Relaxed structures: Sn(100) on ZrO2-ended BaZrO3(001) (cubic perovskite structure)

The metal film is strained to fit the substrate, and the learned potential PET-MAD placed it. DFT then relaxed the substrate's upper half and the film's two nearest planes, with the rest of the film rigid.

The strained film alone (48 Sn atoms), relaxed in r2SCAN+rVV10:
48
Lattice="4.1933 8.3866 0 -8.3866 8.3866 0 0 0 29.2731" pbc="T T F"
Sn -1.418 2.924 14.815
Sn -3.318 5.313 14.841
Sn -0.011 5.708 14.831
Sn -1.923 8.109 14.759
Sn -6.8 10.901 14.828
Sn -0.518 10.913 14.836
Sn -3.523 11.296 14.845
Sn -5.404 13.694 14.837
Sn -2.128 14.09 14.805
Sn -4.016 16.496 14.812
Sn -4.926 8.495 14.856
Sn 1.372 8.511 14.854
Sn -1.9 8.173 17.726
Sn -1.448 2.844 17.769
Sn -3.289 5.379 17.788
Sn -0.047 5.641 17.781
Sn -4.944 8.425 17.804
Sn 1.349 8.435 17.799
Sn -6.783 10.972 17.781
Sn -0.496 10.968 17.785
Sn -3.55 11.224 17.793
Sn -5.385 13.772 17.787
Sn -2.143 14.017 17.763
Sn -3.99 16.567 17.768
Sn -1.32 3.069 20.783
Sn -3.416 5.166 20.783
Sn 0.078 5.865 20.783
Sn -2.019 7.962 20.783
Sn -4.814 8.66 20.783
Sn 1.476 8.66 20.783
Sn -6.911 10.757 20.783
Sn -0.621 10.757 20.783
Sn -3.416 11.456 20.783
Sn -5.513 13.553 20.783
Sn -2.019 14.252 20.783
Sn -4.115 16.348 20.783
Sn -1.669 2.371 23.716
Sn -0.271 5.166 23.716
Sn -3.067 5.865 23.716
Sn -5.164 7.962 23.716
Sn 1.126 7.962 23.716
Sn -7.959 8.661 23.716
Sn -1.669 8.66 23.716
Sn -3.766 10.757 23.716
Sn -6.561 11.456 23.716
Sn -0.271 11.456 23.716
Sn -2.368 13.553 23.716
Sn -5.164 14.252 23.716

The substrate's slab alone (12 Ba, 36 O and 12 Zr atoms), relaxed in r2SCAN+rVV10:
60
Lattice="4.1933 8.3866 0 -8.3866 8.3866 0 0 0 29.2731" pbc="T T F"
O -2.095 2.1 5.5
O -6.288 6.293 5.5
O -2.095 6.293 5.5
O 2.098 6.293 5.5
O -6.288 10.487 5.5
O -2.095 10.487 5.5
Ba -0.001 4.19 5.616
Ba -4.195 8.383 5.616
Ba -0.001 8.383 5.616
Ba 4.192 8.383 5.616
Ba -4.195 12.576 5.616
Ba -0.001 12.576 5.616
Zr -2.097 2.097 7.541
O 0 2.097 7.541
O -2.097 4.193 7.541
O 2.097 4.193 7.541
Zr -6.29 6.29 7.541
O -4.193 6.29 7.541
Zr -2.097 6.29 7.541
O 0 6.29 7.541
Zr 2.097 6.29 7.541
O -6.29 8.387 7.541
O -2.097 8.387 7.541
O 2.097 8.387 7.541
Zr -6.29 10.483 7.541
O -4.193 10.483 7.541
Zr -2.097 10.483 7.541
O 0 10.483 7.541
O -2.097 12.58 7.541
O -4.193 14.676 7.541
O -2.098 6.289 9.696
O 2.096 6.289 9.696
O -6.291 10.482 9.696
O -2.098 10.482 9.696
O 2.096 10.482 9.696
O -2.098 14.676 9.696
Ba 0 -0.001 9.779
Ba -4.194 4.193 9.779
Ba 0 4.193 9.779
Ba -4.194 8.386 9.779
Ba 0 8.386 9.779
Ba -4.194 12.579 9.779
O -0.001 2.095 11.702
O -2.098 4.192 11.701
O 2.095 4.192 11.701
O -4.194 6.288 11.702
Zr -2.098 6.288 11.671
O -0.001 6.288 11.702
Zr 2.096 6.288 11.671
O -6.292 8.385 11.701
O -2.098 8.385 11.701
O 2.095 8.385 11.701
Zr -6.291 10.482 11.671
O -4.195 10.482 11.702
Zr -2.098 10.482 11.671
O -0.001 10.482 11.702
Zr 2.096 10.482 11.671
O -2.098 12.578 11.701
O -4.194 14.675 11.702
Zr -2.098 14.675 11.671

The strained film alone (48 Sn atoms), relaxed in r2SCAN+rVV10:
48
Lattice="4.1933 8.3866 0 -8.3866 8.3866 0 0 0 29.2731" pbc="T T F"
Sn -1.75 2.37 13.76
Sn -3.544 4.956 13.753
Sn -0.353 5.166 13.76
Sn -2.146 7.752 13.753
Sn -5.245 7.961 13.76
Sn 1.045 7.961 13.76
Sn -7.038 10.547 13.753
Sn -0.748 10.547 13.753
Sn -3.847 10.757 13.76
Sn -5.64 13.343 13.753
Sn -2.449 13.552 13.76
Sn -4.243 16.138 13.753
Sn -1.816 2.159 16.702
Sn -0.418 4.954 16.702
Sn -3.491 5.155 16.697
Sn -5.31 7.749 16.702
Sn 0.98 7.75 16.702
Sn -2.093 7.95 16.697
Sn -3.912 10.545 16.702
Sn -6.985 10.746 16.697
Sn -0.695 10.746 16.697
Sn -2.514 13.341 16.702
Sn -5.587 13.541 16.697
Sn -4.19 16.337 16.697
Sn -1.598 2.611 19.681
Sn -3.695 4.708 19.681
Sn -0.2 5.407 19.681
Sn -2.297 7.504 19.681
Sn -5.093 8.202 19.681
Sn 1.197 8.202 19.681
Sn -7.189 10.299 19.681
Sn -0.899 10.299 19.681
Sn -3.695 10.998 19.681
Sn -5.791 13.095 19.681
Sn -2.297 13.793 19.681
Sn -4.394 15.89 19.681
Sn -0.55 4.708 22.615
Sn -3.345 5.407 22.615
Sn -5.442 7.504 22.615
Sn 0.848 7.504 22.615
Sn -1.948 8.202 22.615
Sn -4.044 10.299 22.615
Sn 2.246 10.299 22.615
Sn -6.84 10.998 22.615
Sn -0.55 10.998 22.615
Sn -2.646 13.095 22.615
Sn -5.442 13.793 22.615
Sn -4.044 16.589 22.615
